Relaxed surfaces of HfPt4 (P4/m)

Miller indices refer to the conventional cell with roughly a = 8.9 Å, c = 4.0 Å. A slab's termination, or an adsorbate's site, needn't be the most stable one. Unless it was free, the lattice is the bulk crystal's, which may come from another functional.

A (311) slab (20 Hf and 80 Pt atoms), relaxed in r2SCAN:
100
Lattice="9.7896 0 0 -4.8831 14.1233 0 0 0 24.2619" pbc="T T F"
Pt 8.15 0.029 7.529
Pt 0.808 1.435 7.537
Pt 5.708 1.422 7.506
Pt 3.223 2.822 7.499
Pt 8.164 2.82 7.507
Pt 0.812 4.24 7.531
Pt 0.832 7.081 7.486
Pt 3.252 8.465 7.493
Pt 0.847 9.851 7.503
Pt 5.743 9.889 7.482
Pt -1.639 11.301 7.491
Pt -4.043 12.668 7.494
Pt 0.858 12.746 7.51
Hf 3.269 0.026 7.564
Pt 5.71 4.231 7.636
Pt -1.635 5.621 7.642
Hf 3.278 5.65 7.603
Hf -1.645 8.433 7.595
Hf 3.294 11.286 7.57
Pt 5.741 7.02 7.657
Hf 6.536 0.03 9.708
Hf 1.631 2.845 9.723
Hf 1.648 8.449 9.713
Hf -3.256 11.265 9.703
Pt 1.646 0.01 9.799
Pt 4.098 1.42 9.824
Pt 1.62 5.636 9.848
Pt -0.786 7.072 9.85
Pt -0.809 9.888 9.814
Pt 4.084 9.894 9.795
Pt 1.639 11.292 9.811
Pt -0.804 12.706 9.807
Pt 4.093 12.717 9.799
Pt 8.987 1.41 9.89
Pt 6.544 2.812 9.911
Pt -0.802 4.208 9.92
Pt 4.054 4.229 9.858
Pt 6.531 5.642 9.868
Pt 4.05 7.042 9.864
Pt 6.56 8.49 9.867
Pt 2.453 1.404 12.131
Pt 7.348 1.404 12.131
Hf 4.913 2.831 12.144
Hf -0.001 5.648 12.138
Pt 2.435 7.04 12.137
Pt 0.012 8.466 12.131
Pt 4.906 8.466 12.131
Pt -2.412 9.892 12.125
Pt 2.44 9.873 12.095
Hf 0.024 11.284 12.124
Pt 4.924 11.303 12.078
Pt -2.445 12.713 12.099
Pt 2.453 12.716 12.078
Pt 0.003 14.109 12.102
Hf 4.9 14.1 12.118
Pt 0.02 2.822 12.16
Pt 2.468 4.219 12.163
Pt 7.36 4.216 12.184
Pt 4.889 5.629 12.184
Pt -2.416 7.059 12.167
Pt 0.825 12.723 14.342
Pt 0.809 1.389 14.438
Pt 5.709 1.398 14.372
Pt 0.832 7.043 14.448
Pt 3.253 8.442 14.395
Pt 0.809 9.86 14.412
Pt 5.763 9.89 14.398
Pt -1.597 11.295 14.414
Pt 3.282 11.289 14.394
Pt -4.03 12.703 14.404
Pt 3.268 14.12 14.351
Pt 3.26 2.798 14.463
Pt 0.827 4.226 14.455
Pt 5.72 4.215 14.463
Pt -1.616 5.64 14.451
Pt 5.729 7.038 14.467
Hf -1.624 8.483 14.549
Hf -1.608 14.087 14.539
Hf 8.16 2.778 14.554
Hf 3.279 5.667 14.559
Pt 4.072 9.912 16.605
Pt 1.659 11.311 16.62
Pt 4.102 12.701 16.626
Pt 4.099 1.373 16.725
Hf 1.637 2.782 16.698
Pt 6.546 2.78 16.733
Hf 6.519 5.646 16.692
Hf 1.669 8.499 16.667
Hf -3.255 11.282 16.659
Pt -0.788 12.691 16.731
Pt 8.988 1.387 16.756
Pt -0.835 4.186 16.751
Pt 4.067 4.264 16.768
Pt 1.663 5.631 16.771
Pt 4.07 7.043 16.78
Pt -0.824 7.081 16.759
Pt 6.56 8.467 16.769
Pt -0.809 9.851 16.776
Pt -3.2 14.11 16.763
Pt 1.649 14.112 16.755

A (110) slab (16 Hf and 64 Pt atoms), relaxed in r2SCAN with the first 28 atoms held:
80
Lattice="7.9836 0 0 3.9918 12.6413 0 0 0 27.6413" pbc="T T F"
Pt 1.996 5.678 11.913
Pt 5.988 5.678 11.913
Pt 5.988 12.019 11.923
Pt 9.979 12.019 11.923
Pt 3.992 3.773 12.549
Pt 7.984 3.773 12.549
Hf 3.992 10.091 12.553
Hf 7.984 10.091 12.553
Pt 1.996 1.898 13.198
Pt 5.988 1.898 13.198
Pt 5.988 8.228 13.178
Pt 9.979 8.228 13.178
Pt 0 0 13.821
Pt 3.992 0 13.821
Pt 3.992 6.321 13.821
Pt 7.984 6.321 13.821
Pt 5.988 10.744 14.443
Pt 9.979 10.744 14.443
Pt 1.996 4.413 14.463
Pt 5.988 4.413 14.463
Hf 3.992 2.55 15.088
Hf 7.984 2.55 15.088
Pt 3.992 8.868 15.093
Pt 7.984 8.868 15.093
Pt 1.996 0.623 15.718
Pt 5.988 0.623 15.718
Pt 5.988 6.963 15.728
Pt 9.979 6.963 15.728
Pt 3.992 10.313 6.669
Pt 3.992 6.321 7.734
Pt 6.001 10.721 8.244
Pt 9.966 10.721 8.244
Pt 1.999 4.495 8.274
Pt 5.985 4.495 8.274
Hf 3.992 8.808 8.722
Pt 7.984 2.585 8.837
Hf 7.984 8.908 8.764
Pt 3.992 2.524 8.858
Pt 6.096 7.045 9.269
Pt 9.872 7.045 9.269
Pt 2.002 0.669 9.428
Pt 5.982 0.669 9.428
Hf 3.992 5.041 10.033
Hf 7.984 5.066 9.972
Pt 7.984 11.377 9.988
Pt 3.992 11.402 10.081
Pt 1.989 3.148 10.674
Pt 5.994 3.148 10.674
Pt 5.988 9.466 10.676
Pt 9.98 9.466 10.676
Hf 3.992 1.263 11.233
Hf 7.984 1.271 11.222
Pt 7.984 7.563 11.248
Pt 3.992 7.574 11.302
Pt 3.992 5.055 16.368
Pt 7.984 5.084 16.357
Hf 3.992 11.371 16.41
Hf 7.984 11.374 16.423
Pt 2.012 3.17 16.964
Pt 5.972 3.17 16.964
Pt 5.997 9.491 16.97
Pt 9.97 9.491 16.97
Pt 7.984 1.264 17.559
Hf 3.992 7.608 17.6
Pt 3.992 1.242 17.657
Hf 7.984 7.558 17.685
Pt 5.992 11.968 18.213
Pt 9.975 11.968 18.213
Pt 1.909 5.597 18.342
Pt 6.075 5.597 18.342
Pt 7.984 10.042 18.807
Pt 3.992 10.118 18.785
Hf 3.992 3.744 18.886
Hf 7.984 3.832 18.914
Pt 2.016 1.919 19.399
Pt 5.967 1.919 19.399
Pt 5.966 8.134 19.37
Pt 10.001 8.134 19.37
Pt 3.992 6.273 19.887
Pt 7.984 2.341 20.972

A (211) slab (16 Hf and 64 Pt atoms), relaxed in r2SCAN with the first 32 atoms held:
80
Lattice="9.7896 0 0 -3.2554 11.5343 0 0 0 26.0192" pbc="T T F"
Pt 7.358 2.747 10.904
Pt 2.463 2.757 10.896
Pt 4.903 4.131 11.182
Hf -0.003 4.153 11.157
Pt 2.44 5.516 11.454
Pt 7.367 5.53 11.46
Pt 0.012 6.911 11.737
Pt 4.906 6.911 11.737
Pt 2.446 8.291 12.014
Pt 7.372 8.306 12.02
Hf 0.026 9.668 12.317
Pt 4.909 9.691 12.292
Pt -2.439 11.065 12.578
Pt 2.455 11.075 12.57
Pt 3.266 0.904 12.87
Hf 8.15 0.897 12.87
Pt 0.826 2.295 13.149
Pt 5.72 2.295 13.149
Hf 3.29 3.694 13.429
Pt 8.174 3.687 13.429
Pt 0.835 5.06 13.72
Pt 5.73 5.05 13.729
Pt 3.276 6.434 14.006
Hf -1.631 6.457 13.981
Pt 0.813 7.819 14.278
Pt 5.739 7.834 14.285
Pt -1.616 9.214 14.562
Pt 3.279 9.214 14.562
Pt 0.818 10.595 14.839
Pt 5.745 10.609 14.845
Hf 1.654 0.437 15.142
Pt 6.537 0.46 15.117
Pt 0.896 9.361 7.644
Pt 5.735 9.345 7.666
Pt -1.652 10.745 7.82
Hf 3.318 10.565 7.922
Pt 8.998 0.48 8.059
Pt 4.107 0.556 8.097
Pt 6.53 1.839 8.38
Hf 1.639 1.853 8.413
Pt 4.081 3.235 8.622
Pt -0.808 3.239 8.667
Pt 6.537 4.589 8.843
Pt 1.588 4.593 8.911
Pt -0.807 5.936 9.198
Pt 4.085 5.94 9.254
Hf 1.629 7.344 9.391
Pt 6.506 7.287 9.491
Pt -0.841 8.71 9.74
Pt 4.025 8.662 9.701
Hf 6.545 10.121 9.996
Pt 1.637 10.119 10.089
Pt -0.791 11.506 10.347
Pt 4.103 11.509 10.335
Hf 4.914 1.426 10.53
Pt 0.017 1.381 10.615
Pt 4.088 1.837 15.337
Pt 8.964 1.837 15.389
Pt 1.625 3.222 15.676
Hf 6.525 3.179 15.743
Pt 4.091 4.638 15.945
Pt -0.836 4.659 15.954
Hf 1.665 6.046 16.403
Pt 6.548 6.108 16.397
Pt -0.799 7.382 16.569
Pt 4.106 7.401 16.69
Pt 1.686 8.776 16.75
Hf 6.541 8.815 16.776
Pt 4.097 10.148 17.039
Pt -0.815 10.15 17.093
Pt -3.199 11.519 17.392
Pt 1.651 11.498 17.433
Pt 2.464 1.322 17.594
Pt 7.369 1.351 17.678
Hf 0.01 2.684 17.844
Pt 4.909 2.681 17.877
Pt 7.255 4.093 18.149
Pt 2.512 4.161 18.214
Hf 4.824 5.386 18.337
Pt 0.062 5.244 18.436

A (100) slab (16 Hf and 64 Pt atoms), relaxed in r2SCAN:
80
Lattice="7.9836 0 0 0 8.9387 0 0 0 32.8775" pbc="T T F"
Pt 0.057 6.455 6.939
Pt 1.988 4.551 7.661
Pt 0.003 2.692 8.535
Pt 3.987 2.756 8.509
Pt 2.036 7.198 8.478
Pt 6.001 7.16 8.471
Hf 4.03 5.418 9.199
Hf 7.958 5.355 9.249
Pt 2.012 0.907 9.305
Pt 5.972 0.985 9.312
Pt 5.987 3.663 10.114
Pt 4.017 8.077 10.127
Pt 2.011 3.577 10.214
Pt 0.007 8.108 10.218
Hf 0.004 1.785 11.024
Hf 4.003 1.779 11.018
Pt 2.024 6.276 11.083
Pt 5.992 6.286 11.1
Pt 2.022 0.001 11.989
Pt 5.984 0.003 11.992
Pt 0.006 4.48 11.975
Pt 4.011 4.484 11.954
Pt 2.006 2.697 12.865
Pt 5.998 2.691 12.863
Hf 0.01 7.187 12.862
Hf 4.004 7.187 12.86
Pt 4.003 0.909 13.744
Pt 2.007 5.378 13.747
Pt 0.008 0.902 13.752
Pt 6 5.372 13.75
Pt 2.011 8.047 14.64
Hf 0.009 3.572 14.657
Hf 4.005 3.577 14.651
Pt 5.993 8.043 14.651
Pt 2.008 1.822 15.53
Pt 5.997 1.815 15.541
Pt 0.01 6.245 15.53
Pt 4.003 6.243 15.53
Pt 0.01 0.014 16.424
Pt 4.002 0.011 16.435
Pt 2.004 4.482 16.432
Pt 6 4.481 16.436
Pt 0.01 2.718 17.339
Pt 4.003 2.725 17.325
Pt 2.002 7.145 17.321
Pt 6.002 7.137 17.339
Pt 2.006 0.92 18.21
Pt 5.997 0.917 18.217
Hf 0.012 5.386 18.212
Hf 4.001 5.385 18.213
Pt 2.007 3.586 19.122
Pt 6 3.582 19.127
Pt 3.998 8.042 19.111
Pt 0.014 8.057 19.111
Hf 0.013 1.776 20.002
Hf 4 1.787 19.967
Pt 2.009 6.26 20.006
Pt 5.996 6.257 20.01
Pt 1.994 0.008 20.866
Pt 6.012 0.009 20.86
Pt 0.022 4.486 20.927
Pt 3.994 4.469 20.926
Pt 1.985 2.696 21.78
Pt 6.029 2.706 21.8
Hf 0.011 7.173 21.83
Hf 3.995 7.168 21.84
Pt 4.006 0.879 22.552
Pt 0.012 0.885 22.686
Pt 5.972 5.392 22.67
Pt 2.036 5.304 22.782
Pt 1.999 8.001 23.573
Pt 6.003 8.093 23.565
Hf 3.981 3.545 23.685
Hf 0.032 3.557 23.675
Pt 2.069 1.782 24.335
Pt 0.012 6.241 24.325
Pt 5.928 1.779 24.389
Pt 4.016 6.373 24.385
Pt 3.978 0.116 25.192
Pt 6.004 4.424 25.184

A (221) slab (20 Hf and 80 Pt atoms), relaxed in r2SCAN with the first 38 atoms held:
100
Lattice="11.9849 0 0 5.3182 10.7404 0 0 0 27.8695" pbc="T T F"
Pt 7.996 1.244 11.697
Pt 4.663 6.614 11.697
Pt 9.998 3.208 11.939
Hf 6.669 8.577 11.943
Pt 12 5.203 12.201
Pt 8.651 10.576 12.185
Hf 5.347 1.827 12.458
Pt 13.999 7.192 12.456
Pt 7.329 3.793 12.679
Pt 15.975 9.184 12.687
Pt 0.674 0.419 12.936
Pt 9.326 5.789 12.936
Pt 2.676 2.394 13.185
Pt 11.323 7.784 13.193
Pt 4.653 4.385 13.417
Hf 13.305 9.75 13.414
Pt 10.001 1.002 13.687
Pt 6.651 6.374 13.671
Hf 11.983 3 13.93
Pt 8.653 8.369 13.933
Pt 13.989 4.963 14.175
Pt 10.655 10.334 14.175
Pt 7.339 1.557 14.417
Hf 4.01 6.927 14.42
Pt 9.341 3.553 14.679
Pt 5.992 8.925 14.663
Hf 2.688 0.177 14.936
Pt 11.34 5.542 14.933
Pt 4.67 2.142 15.157
Pt 13.316 7.533 15.165
Pt 6.667 4.138 15.414
Pt 15.318 9.508 15.414
Pt 12.002 0.743 15.663
Pt 8.664 6.134 15.671
Pt 1.993 2.734 15.895
Hf 10.646 8.1 15.892
Pt 3.992 4.723 16.149
Pt 12.66 10.092 16.165
Pt 7.374 10.618 7.642
Pt 3.943 1.835 7.853
Pt 5.962 3.828 8.099
Pt 11.321 0.432 8.339
Pt 7.954 5.753 8.349
Hf 1.342 2.289 8.576
Pt 9.911 7.739 8.686
Pt 3.286 4.363 8.764
Pt 11.905 9.696 8.897
Pt 8.681 0.977 8.983
Hf 5.381 6.271 9.053
Pt 10.655 2.908 9.166
Pt 7.246 8.295 9.186
Pt 12.673 4.828 9.43
Hf 9.351 10.25 9.405
Pt 6.034 1.517 9.696
Pt 14.687 6.834 9.714
Hf 8.037 3.492 9.86
Pt 4.666 8.817 9.944
Pt 1.318 0.052 10.249
Pt 10.051 5.418 10.24
Pt 12.074 7.376 10.187
Pt 3.353 2.069 10.506
Pt 13.988 9.38 10.72
Pt 5.347 4.038 10.751
Hf 10.596 0.695 10.876
Pt 7.332 6.053 10.986
Pt 12.649 2.661 11.226
Pt 9.331 8.023 11.284
Hf 2.624 4.675 11.382
Pt 11.328 10.022 11.51
Hf 9.31 1.346 16.424
Pt 5.999 6.709 16.375
Pt 7.997 8.69 16.631
Pt 11.306 3.318 16.672
Pt 9.986 10.677 16.848
Hf 13.366 5.263 16.925
Pt 15.287 7.295 17.14
Pt 6.582 1.938 17.208
Hf 5.378 9.221 17.443
Pt 1.98 0.536 17.547
Pt 8.636 3.936 17.55
Pt 10.617 5.874 17.764
Pt 12.612 7.918 18.043
Pt 5.984 4.485 18.061
Hf 7.967 6.435 18.318
Pt 14.58 9.828 18.306
Pt 4.107 2.475 18.37
Pt 11.3 1.107 18.467
Pt 10.004 8.373 18.595
Pt 13.365 2.993 18.656
Hf 11.889 10.524 18.792
Pt 3.372 5.029 18.855
Pt 8.671 1.645 18.975
Pt 5.352 7.005 19.129
Hf 10.769 3.591 19.223
Pt 7.374 8.866 19.355
Pt 3.949 0.095 19.452
Pt 12.753 5.571 19.47
Hf 14.764 7.54 19.71
Pt 4.762 9.528 19.959
Pt 1.424 0.65 20.212

A (201) slab (16 Hf and 64 Pt atoms), relaxed in r2SCAN with the first 30 atoms held:
80
Lattice="8.9387 0 0 0 11.9849 0 0 0 26.9088" pbc="T T F"
Hf 7.169 2.661 11.361
Pt 2.701 8.65 11.365
Pt 8.044 5.303 11.678
Pt 3.568 11.311 11.664
Pt 4.469 1.985 11.966
Pt 0 7.977 11.966
Pt 5.371 4.643 12.267
Pt 0.895 10.652 12.253
Hf 1.77 1.308 12.57
Pt 6.238 7.305 12.567
Pt 2.687 3.987 12.854
Pt 7.135 9.974 12.858
Pt 8.037 0.666 13.144
Hf 3.562 6.657 13.145
Pt 0 3.314 13.454
Pt 4.469 9.307 13.454
Pt 0.902 5.963 13.765
Hf 5.377 11.956 13.764
Pt 6.251 2.642 14.055
Pt 1.803 8.64 14.05
Hf 7.169 5.321 14.339
Pt 2.701 11.309 14.342
Pt 3.568 1.985 14.641
Pt 8.044 7.962 14.656
Pt 4.469 4.644 14.943
Pt 0 10.636 14.943
Pt 0.895 1.326 15.23
Pt 5.371 7.302 15.245
Hf 1.77 3.967 15.547
Pt 6.238 9.964 15.544
Pt 8.86 10.098 7.647
Pt 0.858 0.702 7.931
Hf 5.292 6.67 8.008
Pt 6.193 9.284 8.174
Pt 1.703 3.384 8.28
Pt 2.678 6.003 8.47
Hf 7.215 11.98 8.503
Pt 3.583 8.67 8.652
Pt 7.982 2.72 8.784
Pt 0.03 5.344 8.876
Pt 4.496 11.297 8.966
Pt 5.431 2.008 9.301
Pt 0.894 7.964 9.349
Pt 6.238 4.655 9.432
Hf 1.786 10.641 9.504
Pt 2.759 1.328 9.847
Pt 7.194 7.248 9.785
Hf 3.597 3.994 10.045
Pt 8.028 9.953 10.221
Pt 0.016 0.656 10.522
Pt 4.483 6.616 10.495
Hf 5.322 9.308 10.707
Pt 0.916 3.302 10.86
Pt 1.792 5.958 11.148
Pt 6.241 11.958 11.095
Pt 7.139 0.667 15.757
Pt 2.681 6.649 15.846
Pt 8.025 3.33 16.051
Hf 3.607 9.284 16.182
Pt 8.924 5.99 16.392
Pt 4.433 11.961 16.415
Hf 5.366 2.615 16.754
Pt 0.825 8.655 16.817
Pt 6.174 5.301 17.061
Pt 1.725 11.322 17.147
Pt 2.592 1.955 17.396
Hf 7.157 7.965 17.403
Pt 8.021 10.649 17.549
Pt 3.487 4.674 17.689
Pt 8.896 1.275 18.017
Pt 4.47 7.323 17.953
Pt 0.905 3.905 18.129
Pt 5.365 9.933 18.257
Hf 1.72 6.664 18.409
Pt 6.282 0.566 18.458
Pt 7.191 3.196 18.666
Pt 2.748 9.289 18.668
Hf 3.668 0.026 18.926
Pt 8.105 5.919 18.939
Pt 4.544 2.602 19.211

A (101) slab (12 Hf and 48 Pt atoms), relaxed in r2SCAN with the first 22 atoms held:
60
Lattice="8.9387 0 0 0 9.7896 0 0 0 25.9346" pbc="T T F"
Pt 0 3.255 11.145
Pt 0 8.15 11.145
Pt 6.238 2.432 11.513
Pt 6.251 7.327 11.512
Hf 3.562 1.639 11.867
Pt 3.568 6.523 11.871
Pt 0.902 0.789 12.246
Pt 0.895 5.716 12.232
Hf 7.169 0.003 12.597
Pt 7.135 4.886 12.602
Pt 4.469 4.069 12.967
Pt 4.469 8.964 12.967
Pt 1.803 3.252 13.332
Hf 1.77 8.136 13.337
Pt 8.044 2.423 13.703
Pt 8.037 7.349 13.688
Pt 5.371 1.615 14.063
Hf 5.377 6.499 14.068
Pt 2.687 0.812 14.422
Pt 2.701 5.707 14.422
Pt 0 4.883 14.79
Pt 0 9.778 14.79
Pt 8.872 6.633 7.65
Pt 6.149 0.791 8.015
Pt 6.185 5.742 8.038
Hf 3.573 0.006 8.341
Pt 3.599 4.987 8.355
Pt 0.981 8.964 8.563
Pt 0.901 4.129 8.732
Hf 7.149 8.172 8.939
Pt 7.161 3.284 9.05
Pt 4.428 7.453 9.194
Pt 4.403 2.456 9.296
Pt 1.807 1.625 9.627
Hf 1.786 6.541 9.564
Pt 8.076 0.805 10.058
Pt 8.036 5.717 10.101
Hf 5.349 4.868 10.396
Pt 5.363 9.782 10.451
Pt 2.689 4.047 10.815
Pt 2.677 8.976 10.781
Pt 6.221 4.076 15.107
Pt 6.256 8.97 15.18
Hf 3.582 3.263 15.516
Pt 3.561 8.153 15.489
Pt 0.873 7.327 15.809
Pt 0.831 2.361 15.946
Pt 7.075 6.479 16.251
Hf 7.196 1.564 16.372
Pt 4.495 5.674 16.671
Pt 4.515 0.685 16.757
Pt 1.768 4.83 16.873
Hf 1.813 0.017 17.037
Pt 8.028 4.019 17.153
Pt 7.944 8.88 17.325
Pt 5.401 3.132 17.567
Hf 5.323 8.11 17.599
Pt 2.78 2.444 17.853
Pt 2.734 7.284 17.939
Pt 0.861 8.708 19.102

A (201) slab (16 Hf and 64 Pt atoms), relaxed in r2SCAN with the first 32 atoms held:
80
Lattice="8.9387 0 0 0 11.9849 0 0 0 26.5992" pbc="T T F"
Pt 1.803 3.321 11.073
Pt 6.251 9.309 11.078
Hf 7.169 0.002 11.361
Pt 2.701 5.991 11.365
Pt 8.044 2.644 11.678
Pt 3.568 8.652 11.664
Pt 0 5.318 11.966
Pt 4.469 11.311 11.966
Pt 5.371 1.984 12.267
Pt 0.895 7.993 12.253
Pt 6.238 4.646 12.567
Hf 1.77 10.634 12.57
Pt 2.687 1.328 12.854
Pt 7.135 7.315 12.858
Hf 3.562 3.998 13.145
Pt 8.037 9.991 13.144
Pt 0 0.655 13.454
Pt 4.469 6.648 13.454
Pt 0.902 3.304 13.765
Hf 5.377 9.297 13.764
Pt 1.803 5.98 14.05
Pt 6.251 11.968 14.055
Hf 7.169 2.661 14.339
Pt 2.701 8.65 14.342
Pt 3.568 11.311 14.641
Pt 8.044 5.303 14.656
Pt 4.469 1.985 14.943
Pt 0 7.977 14.943
Pt 5.371 4.643 15.245
Pt 0.895 10.652 15.23
Hf 1.77 1.308 15.547
Pt 6.238 7.305 15.544
Pt 8.872 7.435 7.642
Pt 4.393 1.365 7.689
Pt 0.868 10.021 7.923
Hf 5.285 3.943 7.972
Pt 1.737 0.719 8.223
Pt 6.2 6.634 8.168
Pt 2.658 3.38 8.409
Hf 7.214 9.316 8.492
Pt 3.601 6.011 8.644
Pt 8.029 0.048 8.773
Pt 0.043 2.668 8.861
Pt 4.479 8.628 8.953
Pt 5.432 11.293 9.234
Pt 0.921 5.294 9.315
Pt 6.35 2.005 9.508
Hf 1.793 7.98 9.5
Pt 7.212 4.609 9.766
Pt 2.755 10.654 9.847
Hf 3.565 1.352 10.141
Pt 8.04 7.281 10.214
Pt 4.503 3.983 10.486
Pt 0.018 9.978 10.519
Hf 5.33 6.66 10.699
Pt 0.912 0.649 10.851
Pt 2.683 4.013 15.833
Pt 7.136 10.004 15.757
Pt 8.019 0.672 16.048
Hf 3.613 6.636 16.176
Pt 8.923 3.324 16.388
Pt 4.447 9.325 16.412
Pt 0.827 5.978 16.817
Hf 5.332 11.954 16.852
Pt 6.166 2.639 17.06
Pt 1.742 8.677 17.131
Hf 7.156 5.299 17.398
Pt 8.043 7.972 17.53
Pt 2.701 11.291 17.476
Pt 3.487 1.974 17.613
Pt 4.449 4.65 17.944
Pt 8.909 10.583 18.011
Pt 0.952 1.234 18.121
Pt 5.375 7.269 18.254
Hf 1.714 3.994 18.4
Pt 6.247 9.923 18.435
Pt 7.213 0.525 18.62
Pt 2.752 6.633 18.662
Pt 8.112 3.243 18.934
Hf 3.653 9.284 18.898

A (111) slab (16 Hf and 64 Pt atoms), relaxed in r2SCAN with the first 28 atoms held:
80
Lattice="9.7896 0 0 1.6277 9.6533 0 0 0 28.5003" pbc="T T F"
Hf 4.918 2.499 12.237
Pt 9.802 2.495 12.23
Pt 5.701 7.319 12.219
Pt 10.628 7.32 12.235
Pt 3.266 0.277 12.895
Hf 8.15 0.273 12.888
Pt 4.068 5.105 12.89
Pt 8.995 5.107 12.906
Pt 2.463 2.897 13.576
Pt 7.358 2.885 13.571
Hf 3.282 7.712 13.573
Pt 8.165 7.745 13.581
Pt 0.826 0.698 14.25
Pt 5.72 0.698 14.25
Pt 1.639 5.525 14.25
Pt 6.534 5.525 14.25
Pt 4.903 3.304 14.919
Hf 9.787 3.337 14.927
Pt 5.711 8.164 14.929
Pt 10.606 8.152 14.924
Hf 3.29 1.122 15.612
Pt 8.174 1.119 15.605
Pt 4.074 5.943 15.595
Pt 9 5.944 15.61
Pt 2.44 3.729 16.265
Pt 7.367 3.73 16.281
Pt 3.266 8.554 16.27
Hf 8.15 8.551 16.263
Pt 8.94 3.432 7.657
Pt 4.812 8.325 7.68
Pt 2.317 1.23 8.293
Pt 7.28 1.303 8.265
Hf 3.239 6.165 8.327
Pt 8.139 6.049 8.35
Pt 1.666 3.924 8.849
Pt 2.417 8.703 8.825
Hf 6.62 3.854 8.912
Pt 7.313 8.674 8.937
Pt 5.694 6.404 9.395
Pt 4.864 1.659 9.519
Hf 9.735 1.657 9.471
Pt 10.635 6.478 9.478
Pt 4.108 4.252 10.062
Hf 4.891 9.114 10.162
Pt 9.813 9.093 10.194
Pt 9.013 4.288 10.257
Pt 2.479 2.113 10.887
Pt 7.33 2.062 10.91
Pt 3.278 6.891 10.882
Pt 8.157 6.938 10.876
Hf 1.651 4.715 11.509
Pt 6.491 4.685 11.532
Pt 2.438 9.53 11.566
Pt 7.359 9.53 11.594
Pt 0.834 1.512 16.949
Pt 5.747 1.495 16.902
Hf 1.663 6.332 16.98
Pt 6.509 6.382 16.972
Pt 4.889 4.144 17.613
Pt 9.789 4.12 17.636
Pt 5.757 8.985 17.606
Pt 10.586 8.979 17.594
Pt 3.261 1.953 18.24
Pt 8.931 6.783 18.27
Hf 8.191 1.958 18.429
Pt 4.088 6.841 18.356
Pt 2.445 4.595 19.009
Hf 3.344 9.374 19.009
Pt 8.205 9.449 19.034
Pt 7.412 4.566 19.05
Pt 5.778 2.418 19.496
Pt 1.659 7.126 19.576
Pt 0.783 2.476 19.709
Hf 6.526 7.225 19.688
Pt 5.016 5.05 20.111
Pt 4.146 0.129 20.249
Pt 9.133 0.148 20.248
Hf 9.754 4.974 20.206
Pt 9.016 7.491 20.841
Pt 1.79 0.727 21.364

A (221) slab (20 Hf and 80 Pt atoms), relaxed in r2SCAN with the first 38 atoms held:
100
Lattice="11.9849 0 0 5.3182 10.7404 0 0 0 27.8672" pbc="T T F"
Hf 5.347 1.827 11.72
Pt 13.999 7.192 11.718
Pt 7.329 3.793 11.942
Pt 15.975 9.184 11.95
Pt 0.674 0.419 12.199
Pt 9.326 5.789 12.199
Pt 2.676 2.394 12.448
Pt 11.323 7.784 12.456
Pt 4.653 4.385 12.679
Hf 13.305 9.75 12.677
Pt 10.001 1.002 12.95
Pt 6.651 6.374 12.934
Hf 11.983 3 13.192
Pt 8.653 8.369 13.196
Pt 13.989 4.963 13.438
Pt 10.655 10.334 13.438
Pt 7.339 1.557 13.679
Hf 4.01 6.927 13.683
Pt 9.341 3.553 13.941
Pt 5.992 8.925 13.926
Hf 2.688 0.177 14.198
Pt 11.34 5.542 14.196
Pt 4.67 2.142 14.42
Pt 13.316 7.533 14.428
Pt 6.667 4.138 14.677
Pt 15.318 9.508 14.677
Pt 12.002 0.743 14.925
Pt 8.664 6.134 14.933
Pt 1.993 2.734 15.157
Hf 10.646 8.1 15.155
Pt 3.992 4.723 15.412
Pt 12.66 10.092 15.427
Hf 9.323 1.35 15.67
Pt 5.994 6.719 15.674
Pt 11.33 3.313 15.915
Pt 7.996 8.683 15.915
Hf 13.336 5.276 16.161
Pt 9.998 10.647 16.157
Pt 11.303 0.496 7.655
Hf 1.227 2.419 7.918
Pt 3.252 4.37 8.131
Pt 8.682 1.099 8.331
Hf 5.241 6.349 8.399
Pt 10.652 2.985 8.454
Pt 7.272 8.28 8.614
Pt 12.628 4.928 8.776
Hf 9.349 10.2 8.89
Pt 14.621 6.879 9.018
Pt 5.995 1.46 9.075
Pt 4.662 8.871 9.165
Pt 1.434 0.095 9.304
Hf 8.048 3.478 9.312
Pt 3.388 2.032 9.57
Pt 10.028 5.458 9.568
Pt 11.992 7.453 9.559
Pt 5.401 4.043 9.803
Pt 13.966 9.401 9.994
Pt 7.365 5.993 10.059
Hf 10.617 0.718 10.171
Pt 9.376 7.989 10.372
Pt 12.687 2.647 10.485
Pt 11.344 9.922 10.648
Hf 2.648 4.663 10.684
Pt 4.7 6.614 10.949
Pt 7.977 1.198 10.986
Pt 9.994 3.221 11.243
Hf 6.663 8.583 11.175
Pt 8.657 10.569 11.415
Pt 12.017 5.207 11.534
Pt 6.684 1.899 16.343
Pt 15.317 7.26 16.389
Pt 8.679 3.883 16.644
Hf 5.391 9.203 16.727
Pt 2.004 0.533 16.823
Pt 10.645 5.892 16.862
Pt 12.629 7.865 17.117
Pt 3.93 2.563 17.355
Pt 5.948 4.515 17.372
Pt 14.662 9.825 17.373
Pt 11.312 1.076 17.544
Hf 7.965 6.422 17.752
Pt 13.275 3.04 17.929
Pt 9.963 8.433 17.921
Pt 3.306 5.096 18.146
Hf 11.933 10.431 18.255
Pt 8.643 1.632 18.392
Pt 5.333 7.019 18.427
Pt 7.327 8.978 18.64
Hf 10.646 3.599 18.693
Pt 3.927 0.276 18.755
Pt 12.706 5.561 18.799
Pt 6.005 2.187 18.929
Hf 14.652 7.637 19.064
Pt 8.033 4.196 19.269
Pt 4.727 9.481 19.313
Pt 1.307 0.744 19.536
Pt 10.044 6.098 19.513
Pt 12.082 8.111 19.766
Pt 13.975 10.088 20.001
Pt 10.755 1.31 20.116
